Relaxed structures from a DFT study of NH3 adsorbed on Mo(321) precovered with 7.2 F per nm²

They can include metastable forms and reference structures, such as a clean host or a free molecule. Learned potentials proposed many of the starting structures, and made any amorphous part.

A slab (F8H3Mo66N), relaxed in rev-vdW-DF2 with the first 30 atoms held:
78
Lattice="9.9571 0 0 -1.9914 11.1768 0 0 0 25" pbc="T T F"
Mo 0 0 6
Mo 7.966 1.863 6
Mo 5.974 3.726 6
Mo 3.983 5.588 6
Mo 1.991 7.451 6
Mo 0 9.314 6
Mo 2.987 0.532 6.841
Mo 0.996 2.395 6.841
Mo 8.961 4.258 6.841
Mo 6.97 6.121 6.841
Mo 4.978 7.983 6.841
Mo 2.987 9.846 6.841
Mo 5.974 1.065 7.683
Mo 3.983 2.927 7.683
Mo 1.991 4.79 7.683
Mo 0 6.653 7.683
Mo 7.966 8.516 7.683
Mo 5.974 10.379 7.683
Mo 8.961 1.597 8.525
Mo 6.97 3.46 8.525
Mo 4.978 5.322 8.525
Mo 2.987 7.185 8.525
Mo 0.996 9.048 8.525
Mo -0.996 10.911 8.525
Mo 3.983 0.266 9.366
Mo 1.991 2.129 9.366
Mo 0 3.992 9.366
Mo 7.966 5.854 9.366
Mo 5.974 7.717 9.366
Mo 3.983 9.58 9.366
Mo 6.988 0.81 10.218
Mo 5.006 2.677 10.206
Mo 3.001 4.533 10.214
Mo 1.02 6.395 10.225
Mo -0.975 8.255 10.224
Mo 7 10.122 10.215
Mo 8.006 3.173 11.046
Mo 0.04 1.317 11.082
Mo 6.011 5.042 11.054
Mo 4.023 6.903 11.088
Mo 2.036 8.765 11.079
Mo 0.044 10.623 11.081
Mo 4.983 0.027 11.85
Mo 2.987 1.862 11.878
Mo 0.999 3.758 11.856
Mo 8.96 5.573 11.876
Mo 6.977 7.477 11.87
Mo 4.981 9.318 11.88
Mo 7.936 0.489 12.719
Mo 3.969 4.174 12.73
Mo -0.037 7.894 12.745
Mo 5.949 2.353 12.76
Mo 1.948 6.043 12.773
Mo 7.917 9.78 12.777
Mo 6.953 4.875 13.422
Mo 1.038 1.212 13.483
Mo 8.97 2.941 13.548
Mo 5.001 6.654 13.471
Mo 2.988 8.668 13.506
Mo 1.034 10.371 13.475
Mo 4.054 1.597 14.361
Mo 2.021 3.416 14.37
Mo -0.008 5.268 14.365
Mo 7.966 7.149 14.371
Mo 6.014 9.041 14.359
Mo 4 10.891 14.36
F 3.168 6.947 14.731
F -0.806 10.696 14.741
N 8.54 2.465 15.778
F 5.213 0.836 15.927
F 3.238 2.719 15.91
F 1.079 4.418 15.941
F -0.84 6.35 15.921
F 7.15 8.259 15.918
F 5.295 10.268 15.883
H 8.62 1.456 15.952
H 7.581 2.725 16.035
H 9.181 2.944 16.423

A slab (F8H3Mo66N), relaxed in rev-vdW-DF2 with the first 30 atoms held:
78
Lattice="9.9571 0 0 -1.9914 11.1768 0 0 0 25" pbc="T T F"
Mo 0 0 6
Mo 7.966 1.863 6
Mo 5.974 3.726 6
Mo 3.983 5.588 6
Mo 1.991 7.451 6
Mo 0 9.314 6
Mo 2.987 0.532 6.841
Mo 0.996 2.395 6.841
Mo 8.961 4.258 6.841
Mo 6.97 6.121 6.841
Mo 4.978 7.983 6.841
Mo 2.987 9.846 6.841
Mo 5.974 1.065 7.683
Mo 3.983 2.927 7.683
Mo 1.991 4.79 7.683
Mo 0 6.653 7.683
Mo 7.966 8.516 7.683
Mo 5.974 10.379 7.683
Mo 8.961 1.597 8.525
Mo 6.97 3.46 8.525
Mo 4.978 5.322 8.525
Mo 2.987 7.185 8.525
Mo 0.996 9.048 8.525
Mo -0.996 10.911 8.525
Mo 3.983 0.266 9.366
Mo 1.991 2.129 9.366
Mo 0 3.992 9.366
Mo 7.966 5.854 9.366
Mo 5.974 7.717 9.366
Mo 3.983 9.58 9.366
Mo 6.988 0.809 10.218
Mo 5.006 2.677 10.206
Mo 3 4.533 10.214
Mo 1.019 6.395 10.225
Mo -0.975 8.255 10.225
Mo 7 10.122 10.215
Mo 8.006 3.173 11.046
Mo 0.04 1.317 11.082
Mo 6.011 5.042 11.054
Mo 4.023 6.903 11.088
Mo 2.036 8.765 11.079
Mo 0.044 10.623 11.081
Mo 4.983 0.027 11.85
Mo 2.987 1.862 11.878
Mo 0.999 3.758 11.856
Mo 8.96 5.573 11.876
Mo 6.977 7.477 11.87
Mo 4.981 9.318 11.88
Mo 7.936 0.489 12.718
Mo 3.969 4.174 12.73
Mo -0.037 7.894 12.745
Mo 5.948 2.353 12.76
Mo 1.948 6.043 12.773
Mo 7.916 9.78 12.777
Mo 6.953 4.875 13.421
Mo 1.037 1.212 13.484
Mo 8.969 2.941 13.549
Mo 5 6.655 13.471
Mo 2.988 8.668 13.506
Mo 1.034 10.372 13.476
Mo 4.054 1.597 14.36
Mo 2.021 3.416 14.369
Mo -0.009 5.268 14.365
Mo 7.966 7.149 14.371
Mo 6.013 9.04 14.36
Mo 4 10.891 14.361
F 3.167 6.946 14.729
F -0.808 10.694 14.74
N 8.533 2.463 15.778
F 5.214 0.836 15.926
F 3.237 2.719 15.91
F 1.08 4.421 15.94
F -0.841 6.351 15.921
F 7.15 8.26 15.918
F 5.295 10.269 15.883
H 8.607 1.453 15.951
H 7.576 2.73 16.034
H 9.178 2.935 16.424

A slab (F8H3Mo66N), relaxed in rev-vdW-DF2 with the first 30 atoms held:
78
Lattice="9.9571 0 0 -1.9914 11.1768 0 0 0 25" pbc="T T F"
Mo 0 0 6
Mo 7.966 1.863 6
Mo 5.974 3.726 6
Mo 3.983 5.588 6
Mo 1.991 7.451 6
Mo 0 9.314 6
Mo 2.987 0.532 6.841
Mo 0.996 2.395 6.841
Mo 8.961 4.258 6.841
Mo 6.97 6.121 6.841
Mo 4.978 7.983 6.841
Mo 2.987 9.846 6.841
Mo 5.974 1.065 7.683
Mo 3.983 2.927 7.683
Mo 1.991 4.79 7.683
Mo 0 6.653 7.683
Mo 7.966 8.516 7.683
Mo 5.974 10.379 7.683
Mo 8.961 1.597 8.525
Mo 6.97 3.46 8.525
Mo 4.978 5.322 8.525
Mo 2.987 7.185 8.525
Mo 0.996 9.048 8.525
Mo -0.996 10.911 8.525
Mo 3.983 0.266 9.366
Mo 1.991 2.129 9.366
Mo 0 3.992 9.366
Mo 7.966 5.854 9.366
Mo 5.974 7.717 9.366
Mo 3.983 9.58 9.366
Mo 6.99 0.81 10.218
Mo 5.003 2.677 10.209
Mo 3.005 4.533 10.225
Mo 1.018 6.398 10.222
Mo -0.968 8.258 10.213
Mo 6.991 10.122 10.217
Mo 8.006 3.177 11.044
Mo 0.04 1.326 11.085
Mo 6.015 5.035 11.077
Mo 4.032 6.898 11.083
Mo 2.035 8.768 11.062
Mo 0.039 10.623 11.078
Mo 4.976 0.011 11.861
Mo 2.991 1.875 11.883
Mo 0.995 3.755 11.856
Mo -0.988 5.578 11.877
Mo 6.979 7.465 11.885
Mo 4.981 9.337 11.851
Mo 7.932 0.485 12.734
Mo 7.922 9.773 12.741
Mo 5.945 2.315 12.752
Mo 3.943 4.186 12.75
Mo 1.966 6.075 12.76
Mo -0.019 7.901 12.765
Mo 6.984 4.799 13.444
Mo 1.041 1.201 13.481
Mo 5.008 6.789 13.496
Mo 2.995 8.584 13.453
Mo 1.019 10.388 13.468
Mo 8.943 2.968 13.552
Mo 4.051 1.592 14.364
Mo 1.989 3.399 14.371
Mo 0.02 5.297 14.362
Mo 8.031 7.181 14.36
Mo 5.976 9.001 14.369
Mo 3.99 10.879 14.361
F 5.178 5.087 14.742
F -0.807 10.688 14.744
N 8.542 2.461 15.78
F 5.214 0.835 15.926
F 3.25 2.744 15.896
F -0.833 6.348 15.932
F 7.228 8.335 15.889
F 5.209 10.178 15.905
H 8.66 1.457 15.957
H 7.576 2.688 16.045
F 1.055 4.394 15.951
H 9.173 2.964 16.416

A slab (F8H3Mo66N), relaxed in rev-vdW-DF2 with the first 30 atoms held:
78
Lattice="9.9571 0 0 -1.9914 11.1768 0 0 0 25" pbc="T T F"
Mo 0 0 6
Mo 7.966 1.863 6
Mo 5.974 3.726 6
Mo 3.983 5.588 6
Mo 1.991 7.451 6
Mo 0 9.314 6
Mo 2.987 0.532 6.841
Mo 0.996 2.395 6.841
Mo 8.961 4.258 6.841
Mo 6.97 6.121 6.841
Mo 4.978 7.983 6.841
Mo 2.987 9.846 6.841
Mo 5.974 1.065 7.683
Mo 3.983 2.927 7.683
Mo 1.991 4.79 7.683
Mo 0 6.653 7.683
Mo 7.966 8.516 7.683
Mo 5.974 10.379 7.683
Mo 8.961 1.597 8.525
Mo 6.97 3.46 8.525
Mo 4.978 5.322 8.525
Mo 2.987 7.185 8.525
Mo 0.996 9.048 8.525
Mo -0.996 10.911 8.525
Mo 3.983 0.266 9.366
Mo 1.991 2.129 9.366
Mo 0 3.992 9.366
Mo 7.966 5.854 9.366
Mo 5.974 7.717 9.366
Mo 3.983 9.58 9.366
Mo 6.996 0.811 10.209
Mo 4.994 2.672 10.214
Mo 3.016 4.531 10.22
Mo 1.013 6.396 10.217
Mo -0.971 8.256 10.227
Mo 6.999 10.119 10.2
Mo 0.046 1.317 11.083
Mo 8.013 3.184 11.06
Mo 6.021 5.04 11.079
Mo 4.03 6.894 11.07
Mo 2.032 8.76 11.077
Mo 0.049 10.628 11.079
Mo 5.008 9.318 11.839
Mo 3 1.896 11.878
Mo 0.998 3.724 11.886
Mo -0.982 5.603 11.863
Mo 6.97 7.458 11.894
Mo 2.988 11.166 11.889
Mo 7.928 0.475 12.69
Mo 5.961 2.332 12.715
Mo 1.966 6.04 12.729
Mo 3.954 4.2 12.799
Mo -0.041 7.91 12.787
Mo 7.925 9.804 12.757
Mo 1.018 1.062 13.493
Mo 8.971 3.057 13.524
Mo 7.015 4.771 13.474
Mo 4.967 6.804 13.481
Mo 3.029 8.483 13.468
Mo 0.973 10.532 13.502
Mo 4.004 10.876 14.219
Mo 4.001 1.577 14.364
Mo 2.066 3.443 14.362
Mo 0.025 5.298 14.377
Mo 7.989 7.139 14.359
Mo 6.045 9.147 14.388
F 5.182 5.106 14.738
F 1.161 8.809 14.72
F 9.56 1.652 15.08
F 5.284 0.71 15.879
F 3.205 2.645 15.936
F 1.23 4.566 15.9
F -0.792 6.403 15.919
F 7.106 8.152 15.941
H 8.622 0.192 15.992
N 6.056 10.546 16.239
H 5.213 10.9 16.707
H 6.575 9.985 16.927
